Relaxed surfaces of LaSrTeP (R3m)

Miller indices refer to the conventional cell with roughly a = 4.4 Å, c = 22.7 Å. A slab's termination, or an adsorbate's site, needn't be the most stable one. Unless it was free, the lattice is the bulk crystal's, which may come from another functional.

A (11-20) slab with CO added as an adsorbate (CLa4OP4Sr4Te4), relaxed in RPBE with the first 8 atoms held:
18
Lattice="7.817 0 0 2.6057 7.5889 0 0 0 22.4098" pbc="T T F"
Te 7.871 5.517 6.379
Sr 5.126 3.299 6.728
P 2.515 1.441 6.759
La 2.714 7.553 6.826
P 6.521 1.495 8.737
Sr 1.246 3.363 8.692
La 6.558 7.543 8.655
Te 3.929 5.456 8.832
P 2.629 1.589 10.954
Sr 5.273 3.238 11.098
Te 7.705 5.612 11.196
La 2.7 7.476 11.255
La 3.221 0.079 13.215
Sr 1.324 3.575 13.215
P 6.825 1.516 13.399
C 0.699 0.897 13.522
Te 4.048 5.125 13.51
O 1.567 1.355 14.417

A (11-20) slab with CO added as an adsorbate (CLa4OP4Sr4Te4), relaxed in RPBE with the first 8 atoms held:
18
Lattice="7.817 0 0 2.6057 7.5889 0 0 0 22.4098" pbc="T T F"
Te 7.871 5.517 6.379
Sr 5.126 3.299 6.728
P 2.515 1.441 6.759
La 2.714 7.553 6.826
P 6.521 1.495 8.737
Sr 1.246 3.363 8.692
La 6.558 7.543 8.655
Te 3.929 5.456 8.832
Te 7.763 5.458 10.899
Sr 5.202 3.241 11.142
P 2.638 1.545 11.287
La 2.742 7.504 11.296
La 6.511 7.366 13.175
Sr 1.322 3.779 13.254
P 6.431 1.429 13.375
C 9.292 7.188 13.394
Te 4.207 5.307 13.572
O 8.568 6.402 14.148

A (11-20) slab with CO added as an adsorbate (CLa4OP4Sr4Te4), relaxed in RPBE with the first 8 atoms held:
18
Lattice="7.817 0 0 2.6057 7.5889 0 0 0 22.4098" pbc="T T F"
Te 7.871 5.517 6.379
Sr 5.126 3.299 6.728
P 2.515 1.441 6.759
La 2.714 7.553 6.826
P 6.521 1.495 8.737
Sr 1.246 3.363 8.692
La 6.558 7.543 8.655
Te 3.929 5.456 8.832
P 2.603 1.367 11.009
La 7.791 0.065 11.177
Sr 5.19 3.423 11.199
Te 7.978 5.351 11.167
La 6.431 7.344 13.094
P 6.269 1.488 13.272
Sr 1.985 3.238 13.314
C 4.66 2.364 13.512
Te 3.773 5.894 13.642
O 3.79 1.814 14.352

A (11-20) slab with CO added as an adsorbate (CLa4OP4Sr4Te4), relaxed in RPBE with the first 8 atoms held:
18
Lattice="7.817 0 0 2.6057 7.5889 0 0 0 22.4098" pbc="T T F"
Te 7.871 5.517 6.379
Sr 5.126 3.299 6.728
P 2.515 1.441 6.759
La 2.714 7.553 6.826
P 6.521 1.495 8.737
Sr 1.246 3.363 8.692
La 6.558 7.543 8.655
Te 3.929 5.456 8.832
Te 7.848 5.442 11.085
P 2.602 1.503 11.164
Sr 5.154 3.367 11.188
La 2.654 7.532 11.236
P 6.444 1.469 13.139
La 6.615 7.569 13.121
Sr 1.27 3.323 13.196
Te 3.943 5.506 13.489
C 4.901 1.208 15.342
O 5.3 1.709 16.308

A (11-20) slab with H2O added as an adsorbate (H2La4OP4Sr4Te4), relaxed in RPBE with the first 8 atoms held:
19
Lattice="7.817 0 0 2.6057 7.5889 0 0 0 22.4098" pbc="T T F"
Te 7.871 5.517 6.379
Sr 5.126 3.299 6.728
P 2.515 1.441 6.759
La 2.714 7.553 6.826
P 6.521 1.495 8.737
Sr 1.246 3.363 8.692
La 6.558 7.543 8.655
Te 3.929 5.456 8.832
P 2.615 1.501 11.111
Te 7.846 5.446 11.117
Sr 5.173 3.387 11.21
La 2.624 7.555 11.21
La 4.003 0.036 13.081
P 6.433 1.454 13.135
Sr 1.258 3.221 13.237
Te 3.932 5.535 13.578
H 1.47 0.374 14.697
O 2.064 1.149 14.919
H 2.153 1.13 15.887
